Relaxed structures from a DFT study of the aqueous equilibrium [Ce(C3H2O4)(H2O)8]⁺ ⇌ [Ce(C3H2O4)(OH)(H2O)6] + H2O + H⁺; ligand, in any protonation state: malonate

They can include metastable forms and fragments. Learned potentials proposed many of the starting structures.

A dissolved species (3 C, 1 Ce, 7 H and 7 O atoms, doublet), relaxed in B3LYP-D4 in a continuum of water:
18
pbc="F F F"
Ce 0.171 1.026 0.706
O 1.434 0.05 -1.068
C 1.151 -0.722 -2.054
O 1.945 -0.977 -2.978
C -0.234 -1.377 -2.059
C -1.41 -0.399 -1.961
O -1.424 0.41 -0.964
O -2.304 -0.442 -2.825
H -0.282 -2.024 -1.166
H -0.345 -2.002 -2.951
O 0.588 3.19 0.468
O -1.679 0.63 2.472
O 1.795 -0.237 2.257
H 0.625 3.845 1.18
H -2.244 -0.152 2.361
H -1.421 0.628 3.408
H 2.061 -1.128 1.977
H 1.573 -0.319 3.198

A dissolved species (3 C, 1 Ce, 7 H and 7 O atoms, doublet), relaxed in B3LYP-D4 in a continuum of water:
18
pbc="F F F"
Ce -0.556 0.368 -0.891
O 0.082 -1.631 0.25
C 1.024 -1.964 1.056
O 1.005 -2.999 1.747
C 2.243 -1.039 1.136
C 1.927 0.423 1.465
O 1.074 1.027 0.72
O 2.519 0.97 2.413
H 2.961 -1.435 1.862
H 2.712 -1.045 0.137
O 0.438 0.142 -2.854
O -2.932 -0.634 -0.745
O -1.58 2.748 -0.692
H 0.07 0.272 -3.74
H -3.128 -1.186 0.03
H -3.691 -0.035 -0.831
H -1.83 3.054 0.196
H -2.338 2.963 -1.259

A dissolved species (3 C, 1 Ce, 15 H and 11 O atoms, doublet), relaxed in B3LYP-D4 in a continuum of water:
30
pbc="F F F"
Ce 0.286 -0.98 -0.237
O -1.923 2.204 -1.162
C -1.21 3.19 -0.763
O -0.741 4.063 -1.525
C -0.934 3.275 0.739
C -0.173 2.06 1.267
O 0.555 1.419 0.444
O -0.296 1.747 2.478
H -0.337 4.171 0.967
H -1.886 3.359 1.284
O -2.141 -0.123 0.106
O -0.363 0.334 -2.366
O 0.094 -0.926 2.345
O 1.464 -3.358 0.712
O -0.886 -2.959 -0.401
O 2.858 -0.541 0.048
O 1.542 -2.078 -2.273
H -2.412 -0.04 1.033
H -2.16 0.804 -0.271
H -0.811 -0.147 -3.079
H -0.976 1.064 -2.096
H 0.877 -1.25 2.816
H 0.025 0.045 2.557
H 0.533 -3.578 0.446
H 1.465 -3.377 1.681
H -1.783 -3.049 -0.052
H 3.057 0.093 0.756
H 3.38 -1.331 0.259
H 0.963 -2.642 -2.811
H 1.932 -1.45 -2.901

A dissolved species (3 C, 1 Ce, 11 H and 9 O atoms, doublet), relaxed in B3LYP-D4 in a continuum of water:
24
pbc="F F F"
Ce 0.635 -0.287 0.715
O -1.652 -0.96 0.247
C -2.535 -0.88 -0.676
O -3.544 -1.608 -0.737
C -2.324 0.164 -1.788
C -1.389 1.277 -1.345
O -0.143 1 -1.294
O -1.87 2.372 -0.962
H -3.301 0.556 -2.094
H -1.88 -0.374 -2.642
O -0.706 1.84 1.591
O 1.031 -0.403 2.918
O 0.952 -2.884 0.827
O 2.258 -1.113 -1.187
O 2.4 1.633 0.581
H -0.123 2.501 1.995
H -1.113 2.287 0.818
H 0.716 0.128 3.662
H 0.764 -3.362 0.003
H 0.408 -3.321 1.501
H 3.031 -1.63 -0.911
H 2.613 -0.406 -1.749
H 3.315 1.411 0.815
H 2.456 2.06 -0.289

A dissolved species (3 C, 1 Ce, 15 H and 11 O atoms, doublet), relaxed in B3LYP-D4 in a continuum of water:
30
pbc="F F F"
Ce 0 -0.496 0.856
O -0.723 0.422 -3.353
C 0.324 1.073 -3.063
O 1.495 0.609 -3.137
C 0.126 2.486 -2.498
C -0.371 2.325 -1.062
O 0.389 1.674 -0.272
O -1.493 2.78 -0.73
H 1.083 3.026 -2.486
H -0.612 3.038 -3.092
O -0.082 -3.263 0.386
O -1.472 -1.036 -1.183
O 1.859 -0.97 -0.918
O 2.053 -1.564 2.082
O -1.261 -1.814 2.253
O -2.169 0.961 1.167
O 0.679 1.112 2.798
H -0.665 -3.101 1.169
H 0.702 -3.71 0.739
H -1.371 -1.975 -1.401
H -1.234 -0.542 -2.01
H 1.764 -0.459 -1.759
H 1.939 -1.899 -1.183
H 2.86 -1.026 2.077
H 1.904 -1.787 3.015
H -2.182 -1.65 2.499
H -2.02 1.744 0.573
H -2.27 1.324 2.06
H 0.533 0.757 3.689
H 0.213 1.963 2.785

A dissolved species (3 C, 1 Ce, 15 H and 11 O atoms, doublet), relaxed in B3LYP-D4 in a continuum of water:
30
pbc="F F F"
Ce -0.269 -0.9 -0.286
O 1.267 2.668 -0.808
C 0.65 3.38 0.06
O -0.126 4.315 -0.231
C 0.9 3.04 1.53
C 0.465 1.62 1.889
O -0.466 1.096 1.194
O 1.037 1.032 2.84
H 0.347 3.734 2.181
H 1.971 3.147 1.757
O -1.186 -3.291 0.548
O -1.543 -2.025 -2.398
O 0.948 -1.521 1.933
O -2.819 -0.39 -0.076
O 0.772 -2.727 -1.282
O 2.079 0.168 -0.441
O -0.41 0.951 -2.071
H -2.038 -3.53 0.152
H -0.508 -3.643 -0.068
H -1.577 -1.445 -3.174
H -0.702 -2.526 -2.48
H 0.973 -0.664 2.437
H 0.444 -2.14 2.483
H -3.462 -1.092 -0.264
H -3.086 -0.016 0.778
H 1.73 -2.843 -1.33
H 2.624 0.043 0.351
H 1.903 1.152 -0.503
H 0.178 1.686 -1.759
H -0.098 0.722 -2.96

A dissolved species (3 C, 1 Ce, 15 H and 11 O atoms, doublet), relaxed in B3LYP-D4 in a continuum of water:
30
pbc="F F F"
Ce 0.947 0.075 0.223
O -1.025 0.547 1.553
C -2.168 1.071 1.762
O -2.487 1.656 2.817
C -3.227 0.98 0.65
C -2.757 0.171 -0.549
O -2.909 -1.08 -0.528
O -2.185 0.798 -1.496
H -4.128 0.526 1.088
H -3.475 2.009 0.351
O 0.088 -0.39 -2.296
O -0.491 -2.183 0.136
O -0.103 2.329 -0.649
O 2.469 1.18 1.467
O 1.184 -1.467 2.394
O 2.535 -1.894 -0.483
O 2.672 1.039 -1.541
H 0.511 0.19 -2.947
H -0.825 -0.015 -2.17
H -0.18 -2.779 -0.562
H -1.392 -1.893 -0.149
H 0.368 2.689 -1.415
H -0.95 1.96 -1.008
H 2.45 1.171 2.434
H 2.079 -1.795 2.575
H 0.666 -2.254 2.157
H 3.481 -1.682 -0.44
H 2.432 -2.696 0.054
H 2.896 0.455 -2.282
H 3.524 1.283 -1.146

A dissolved species (3 C, 1 Ce, 13 H and 10 O atoms, doublet), relaxed in B3LYP-D4 in a continuum of water:
27
pbc="F F F"
Ce 0.76 -0.721 -0.718
O 0.263 1.191 0.795
C -0.66 2.062 0.673
O -0.726 2.872 -0.285
C -1.735 2.103 1.757
C -1.925 0.752 2.449
O -2.306 -0.224 1.713
O -1.707 0.654 3.676
H -1.441 2.868 2.492
H -2.684 2.421 1.301
O 0.384 1.359 -2.266
O 3.11 0.359 -0.994
O 2.56 -2.362 0.236
O -0.271 -1.976 1.314
O -1.808 -0.394 -0.902
O 0.515 -1.973 -2.538
H 1.181 1.738 -2.666
H 0.045 2.048 -1.634
H 3.217 1.036 -1.681
H 3.88 -0.225 -1.086
H 3.232 -2.653 -0.401
H 2.191 -3.18 0.607
H -1.072 -1.451 1.572
H -0.588 -2.878 1.151
H -2.121 -0.294 0.042
H -2.281 -1.159 -1.26
H -0.015 -1.969 -3.346

A dissolved species (3 C, 1 Ce, 11 H and 9 O atoms, doublet), relaxed in B3LYP-D4 in a continuum of water:
24
pbc="F F F"
Ce -0.594 -0.982 0.45
O 0.723 0.378 -1.351
C 0.158 1.465 -1.021
O -0.881 1.461 -0.289
C 0.778 2.782 -1.419
C 1.797 3.296 -0.377
O 2.329 4.405 -0.618
O 2.044 2.585 0.643
H 0 3.551 -1.536
H 1.308 2.678 -2.378
O 1.153 0.355 1.787
O -1.915 -1.031 2.193
O 1.063 -2.742 1.43
O -0.565 -3.093 -1.077
O -2.755 -0.919 -1.009
H 0.826 0.624 2.659
H 1.459 1.197 1.34
H -2.541 -0.898 2.914
H 0.726 -3.649 1.507
H 1.419 -2.526 2.306
H 0.293 -3.528 -1.209
H -0.942 -2.992 -1.966
H -2.615 -0.672 -1.937
H -3.267 -1.744 -1.041

A dissolved species (3 C, 1 Ce, 9 H and 8 O atoms, doublet), relaxed in B3LYP-D4 in a continuum of water:
21
pbc="F F F"
Ce 0.399 -0.249 -0.988
O 1.668 -0.469 1.032
C 1.475 -0.169 2.265
O 2.396 -0.033 3.093
C 0.026 0.01 2.727
C -0.74 1.12 1.994
O -0.771 1.069 0.717
O -1.31 2.001 2.669
H -0.503 -0.935 2.515
H 0.001 0.194 3.806
O 1.52 1.833 -2.021
O -1.683 0.319 -2.438
O -1.149 -2.086 -0.019
O 1.347 -1.761 -2.3
H -1.545 0.494 -3.383
H 1.766 -2.508 -2.742
H -1.637 -2.649 -0.639
H 1.131 2.697 -1.806
H -1.808 -1.774 0.622
H 1.649 1.842 -2.983
H -2.233 1.053 -2.119

A dissolved species with 12 outer waters (3 C, 1 Ce, 39 H and 23 O atoms, doublet), relaxed in B3LYP-D4 in a continuum of water:
66
pbc="F F F"
Ce -0.098 0.042 0.897
O -1.579 1.214 2.431
C -2.752 1.154 2.922
O -3.016 1.408 4.119
C -3.895 0.747 1.98
C -3.45 -0.431 1.125
O -3.797 -1.592 1.446
O -2.646 -0.177 0.166
H -4.789 0.505 2.564
H -4.1 1.612 1.33
O -0.48 -0.771 -1.541
O -1.117 -2.504 1.201
O -0.57 2.212 -0.359
O 1.614 1.312 1.913
O 0.218 -1.108 3.339
O 1.891 -1.934 0.684
O 2.207 0.188 -0.897
H -0.037 -0.225 -2.233
H -1.433 -0.641 -1.67
H -1.004 -2.952 0.335
H -2.087 -2.375 1.283
H 0.123 2.6 -0.941
H -1.377 2.133 -0.926
H 1.362 1.814 2.714
H 1.199 -1.161 3.414
H -0.091 -2.011 3.159
H 2.273 -1.347 -0.005
H 2.407 -1.725 1.493
H 1.888 0.353 -1.804
H 2.668 1.011 -0.621
O -0.657 0.613 5.399
H -1.509 0.953 5.036
H -0.387 -0.071 4.749
O -2.151 -2.442 -3.812
H -1.636 -2.927 -3.137
H -1.965 -2.902 -4.644
O 0.776 0.876 -3.31
H 1.342 0.685 -4.097
H 0.991 1.786 -3.007
O 1.449 3.221 -1.96
H 2.128 3.131 -1.248
H 1.4 4.164 -2.176
O 0.954 2.631 4.412
H 1.747 2.692 4.966
H 0.406 1.921 4.832
O 1.745 -4.426 -0.476
H 1.886 -3.563 -0.016
H 2.506 -4.524 -1.068
O 3.015 2.581 0.171
H 2.494 2.159 0.946
H 3.913 2.76 0.485
O -1.962 0.399 -4.075
H -1.019 0.625 -3.937
H -1.999 -0.577 -3.973
O -0.67 -3.468 -1.466
H 0.186 -3.915 -1.27
H -0.437 -2.515 -1.549
O -2.887 1.731 -1.769
H -2.622 1.24 -2.581
H -2.969 1.039 -1.072
O 2.888 -0.734 2.955
H 2.527 0.135 2.582
H 3.668 -0.526 3.488
O 2.279 0.313 -5.528
H 1.872 -0.397 -6.049
H 3.167 -0.018 -5.319

A dissolved species with 12 outer waters (3 C, 1 Ce, 39 H and 23 O atoms, doublet), relaxed in B3LYP-D4 in a continuum of water:
66
pbc="F F F"
Ce 0.808 0.022 0.252
O -1.199 0.572 1.45
C -2.349 0.924 1.837
O -2.654 1.067 3.049
C -3.407 1.21 0.77
C -3.039 0.53 -0.54
O -3.294 -0.703 -0.647
O -2.446 1.206 -1.434
H -4.383 0.858 1.129
H -3.454 2.302 0.645
O -0.097 0.133 -2.325
O -0.868 -2.007 -0.181
O -0.016 2.465 -0.397
O 2.293 1.172 1.627
O 0.881 -1.373 2.501
O 2.187 -2.119 -0.203
O 2.83 0.667 -1.357
H 0.326 0.948 -2.673
H -1.035 0.394 -2.156
H -0.763 -2.547 -1.009
H -1.766 -1.616 -0.262
H 0.459 2.712 -1.217
H -0.921 2.248 -0.7
H 1.937 1.662 2.396
H 1.838 -1.438 2.723
H 0.525 -2.289 2.41
H 2.619 -2.132 -1.091
H 1.687 -2.946 -0.13
H 3.166 -0.109 -1.86
H 3.579 1.035 -0.825
O -0.855 -3.461 -2.479
H -1.709 -3.037 -2.737
H -0.195 -3.027 -3.062
O 3.549 -0.817 2.879
H 4.136 -1.252 2.243
H 3.16 -0.034 2.382
O -3.114 3.859 -1.827
H -2.873 2.916 -1.674
H -2.868 4.027 -2.748
O 1.134 2.434 3.957
H 1.774 2.541 4.676
H 0.593 1.643 4.212
O -0.47 -3.677 1.935
H -0.7 -3.167 1.118
H 0.033 -4.444 1.624
O 4.473 1.9 0.41
H 5.204 1.391 0.79
H 3.669 1.686 0.987
O -0.395 0.208 4.457
H -1.223 0.502 4.008
H 0.03 -0.395 3.805
O 0.886 -1.821 -3.911
H 0.743 -1.653 -4.854
H 0.454 -1.07 -3.427
O -5.175 1.829 3.798
H -4.264 1.556 3.525
H -5.113 1.969 4.754
O -3.181 -2.055 -2.993
H -3.033 -1.433 -3.721
H -3.206 -1.491 -2.175
O 1.399 2.424 -2.792
H 2.118 1.879 -2.385
H 1.786 2.895 -3.545
O 3.272 -1.717 -2.657
H 4.022 -2.15 -3.089
H 2.493 -1.806 -3.263

A dissolved species with 12 outer waters (3 C, 1 Ce, 35 H and 21 O atoms, doublet), relaxed in B3LYP-D4 in a continuum of water:
60
pbc="F F F"
Ce -0.409 -0.68 0.031
O -2.793 -0.928 -0.321
C -3.617 -0.81 -1.292
O -4.813 -1.154 -1.234
C -3.076 -0.232 -2.61
C -2.216 1.005 -2.384
O -1.049 0.82 -1.896
O -2.684 2.136 -2.646
H -3.912 -0.003 -3.279
H -2.45 -1.017 -3.064
O -1.427 1.343 1.282
O 0.232 -1.386 2.17
O -0.733 -3.181 -0.228
O 1.371 -1.206 -1.767
O 1.632 0.98 0.444
H -0.708 1.888 1.683
H -1.948 1.994 0.745
H -0.461 -1.253 2.839
H -0.91 -3.608 -1.105
H -0.025 -3.677 0.23
H 2.018 -1.84 -1.357
H 1.897 -0.44 -2.11
H 2.499 0.572 0.297
H 1.499 1.622 -0.304
O 0.018 -2.149 -3.956
H 0.553 -1.816 -3.193
H 0.667 -2.459 -4.605
O 2.986 -2.98 -0.507
H 2.466 -3.251 0.292
H 3.796 -2.578 -0.159
O -1.366 -4.114 -2.685
H -0.862 -3.459 -3.233
H -1.004 -4.98 -2.923
O 0.89 2.653 -1.543
H 0.604 3.413 -0.988
H 0.078 2.107 -1.709
O 2.678 0.953 -2.827
H 2.188 1.701 -2.424
H 3.594 1.062 -2.53
O -1.827 0.188 3.88
H -1.867 0.568 2.98
H -1.022 0.594 4.265
O -0.032 4.509 0.321
H 0.221 5.438 0.429
H 0.24 4.052 1.149
O 1.336 -3.679 1.543
H 1.55 -4.261 2.286
H 0.911 -2.848 1.927
O -2.555 3.388 -0.147
H -2.56 3.083 -1.082
H -1.728 3.91 -0.05
O 2.276 -0.395 3.495
H 2.817 0.114 2.873
H 1.526 -0.777 2.936
O 0.624 1.374 4.703
H 1.305 0.724 4.38
H 0.909 1.652 5.586
O 0.71 2.762 2.324
H 0.701 2.426 3.249
H 1.264 2.129 1.816

A dissolved species with 12 outer waters (3 C, 1 Ce, 35 H and 21 O atoms, doublet), relaxed in B3LYP-D4 in a continuum of water:
60
pbc="F F F"
Ce -0.493 0.231 0.407
O -2.852 -0.05 -0.193
C -3.664 0.2 -1.138
O -4.777 -0.361 -1.267
C -3.265 1.227 -2.206
C -2.153 2.15 -1.743
O -0.987 1.636 -1.636
O -2.412 3.334 -1.424
H -4.157 1.791 -2.507
H -2.914 0.647 -3.075
O -1.629 2.361 1.397
O -0.054 -0.109 2.689
O -0.736 -2.329 0.597
O 1.101 -0.782 -1.322
O 1.503 1.844 0.665
H -0.944 2.883 1.883
H -1.936 2.94 0.676
H -0.119 0.64 3.299
H -1.365 -2.795 -0.017
H -1.04 -2.514 1.521
H 1.632 -1.452 -0.843
H 1.739 -0.234 -1.84
H 2.389 1.425 0.856
H 1.593 2.322 -0.2
O 1.44 2.926 -1.829
H 0.525 2.557 -1.855
H 2 2.227 -2.231
O 4.831 -0.392 -1.072
H 4.63 -1.365 -1.141
H 5.785 -0.305 -1.217
O 2.949 0.732 -2.67
H 3.102 0.493 -3.596
H 3.733 0.391 -2.168
O 0.54 3.579 2.528
H 1.035 2.973 1.923
H 0.755 3.278 3.424
O -1.361 -2.33 3.254
H -0.793 -2.901 3.792
H -0.865 -1.459 3.173
O 2.346 -1.187 2.701
H 1.43 -0.763 2.771
H 2.549 -1.555 3.573
O 4.109 -2.998 -1.179
H 3.811 -3.255 -2.065
H 3.294 -2.999 -0.621
O 1.978 -2.807 0.517
H 2.194 -2.277 1.323
H 0.993 -2.82 0.505
O -4.909 -2.802 -0.133
H -4.878 -2.721 0.832
H -4.9 -1.865 -0.471
O -2.458 -3.534 -1.079
H -3.365 -3.337 -0.726
H -2.389 -4.5 -1.083
O 3.817 0.659 1.3
H 4.202 0.236 0.499
H 3.412 -0.067 1.83
O -5.003 4.189 -1.19
H -4.929 5.112 -0.908
H -4.068 3.881 -1.29

A dissolved species with 12 outer waters (3 C, 1 Ce, 41 H and 24 O atoms, doublet), relaxed in B3LYP-D4 in a continuum of water:
69
pbc="F F F"
Ce 0.399 -0.169 1.284
O -2.042 0.027 1.366
C -2.946 0.843 1.722
O -2.936 1.478 2.803
C -4.121 1.018 0.754
C -3.705 0.643 -0.662
O -4.048 -0.475 -1.13
O -2.975 1.476 -1.292
H -4.935 0.363 1.101
H -4.472 2.058 0.793
O -0.411 0.217 -1.086
O -0.734 -2.484 0.351
O 0.318 2.474 0.805
O 2.483 0.735 2.031
O 1.066 -1.969 2.992
O 2.072 -1.34 -0.25
O 3.707 1.131 -0.271
H 0.127 0.512 -1.848
H -1.254 0.706 -1.149
H -0.614 -2.589 -0.629
H -1.712 -2.545 0.477
H 0.912 2.664 0.041
H -0.552 2.874 0.544
H 2.412 1.512 2.605
H 2.021 -1.843 3.198
H 0.989 -2.884 2.626
H 2.004 -1.452 -1.226
H 2.755 -1.969 0.089
H 3.433 0.28 -0.656
H 3.293 1.066 0.647
O -0.316 0.957 3.551
H 0.136 1.827 3.627
H -1.271 1.176 3.413
O 0.832 3.493 3.279
H 0.756 3.237 2.325
H 1.779 3.631 3.434
O -1.843 1.384 -3.794
H -2.329 1.47 -2.936
H -2.321 1.942 -4.425
O 3.718 -1.268 3.077
H 3.318 -0.4 2.714
H 4.302 -1.036 3.813
O 1.763 -1.375 -2.985
H 2.453 -1.642 -3.61
H 1.514 -0.449 -3.22
O -0.534 -2.842 -2.349
H 0.275 -2.369 -2.644
H -1.283 -2.308 -2.711
O 0.901 1.204 -3.363
H -0.023 1.439 -3.607
H 1.257 1.923 -2.79
O 1.966 2.83 -1.401
H 2.688 2.244 -1.034
H 2.375 3.695 -1.549
O 3.912 -2.951 0.952
H 4.792 -2.931 0.546
H 3.985 -2.381 1.758
O -3.496 -2.647 0.5
H -3.822 -3.439 0.047
H -3.777 -1.892 -0.07
O -2.019 3.602 0.03
H -2.424 2.861 -0.497
H -1.838 4.304 -0.613
O -2.644 -1.348 -3.325
H -3.172 -1.044 -2.544
H -2.296 -0.512 -3.694
O 0.63 -4.364 1.725
H 1.417 -4.609 1.215
H 0.104 -3.776 1.123

A dissolved species with 12 outer waters (3 C, 1 Ce, 41 H and 24 O atoms, doublet), relaxed in B3LYP-D4 in a continuum of water:
69
pbc="F F F"
Ce 0.351 0.034 0.52
O -1.931 -0.031 1.495
C -2.712 0.96 1.643
O -2.646 1.752 2.616
C -3.775 1.175 0.561
C -3.287 0.648 -0.786
O -3.498 -0.57 -1.072
O -2.645 1.437 -1.535
H -4.674 0.625 0.88
H -4.02 2.243 0.499
O -0.191 0.255 -1.984
O -1.03 -2.062 -0.306
O -0.577 2.396 0.045
O 2.538 0.861 0.955
O 0.837 -1.887 2.192
O 2.143 -1.514 -0.701
O 3.18 2.247 -1.257
H 0.445 0.726 -2.566
H -1.063 0.703 -2.06
H -0.743 -2.416 -1.178
H -1.9 -1.655 -0.484
H 0.066 3.079 -0.264
H -1.299 2.329 -0.614
H 2.518 1.652 1.513
H 1.747 -1.67 2.509
H 0.961 -2.697 1.649
H 3.004 -1.205 -0.377
H 2.022 -2.425 -0.322
H 2.774 1.825 -2.042
H 2.966 1.65 -0.485
O 0.226 1.378 2.835
H 0.572 2.294 2.703
H -0.738 1.495 2.978
O -0.448 -2.993 -2.89
H -1.235 -2.478 -3.199
H 0.353 -2.513 -3.192
O 1.567 -3.908 0.414
H 1.005 -4.44 -0.211
H 2.296 -4.489 0.679
O 1.412 4.204 -0.416
H 2.099 3.557 -0.712
H 1.459 4.221 0.564
O 1.867 0.315 4.845
H 1.222 0.699 4.211
H 2.501 -0.145 4.259
O 0.055 -5.227 -1.401
H -0.774 -5.57 -1.033
H -0.212 -4.477 -1.984
O 0.937 4.006 2.363
H 1.369 4.489 3.083
H -0.02 4.26 2.407
O -2.731 -1.597 -3.474
H -2.992 -1.165 -2.617
H -2.597 -0.863 -4.092
O 3.331 -0.882 2.752
H 4.165 -1.317 2.526
H 3.134 -0.216 2.015
O -4.706 -2.302 0.658
H -5.057 -3.001 0.088
H -4.285 -1.658 0.035
O -1.779 4.393 2.376
H -2.152 3.485 2.451
H -2.155 4.882 3.123
O 1.942 1.066 -3.508
H 1.904 1.478 -4.384
H 2.076 0.1 -3.661
O 1.989 -1.67 -3.414
H 2.147 -1.654 -2.436
H 2.693 -2.221 -3.786
